Relaxed structures from a DFT study of TiAl2 (I41/amd)

They can include metastable forms and reference structures, such as a clean host or a free molecule. Learned potentials proposed many of the starting structures, and made any amorphous part.

A crystal (4 Al and 2 Ti atoms), relaxed in rev-vdW-DF2:
6
Lattice="1.9596 -6.0573 0 1.9596 6.0573 0 0 0 3.9937" pbc="T T T"
Ti 1.96 -4.166 0
Al 1.96 0 0
Ti 1.96 4.166 0
Al 1.96 -2.097 1.997
Al 0 0 1.997
Al 1.96 2.097 1.997

A crystal (TiAl2), relaxed in rev-vdW-DF2:
{"group": "I4_1/amd", "origin": 2, "cell": {"a": 3.955, "c": 24.232}, "sites": [["Al", "8e", 0, 0.25, 0.1251], ["Al", "8e", 0, 0.25, 0.2884], ["Ti", "8e", 0, 0.25, 0.7971]]}
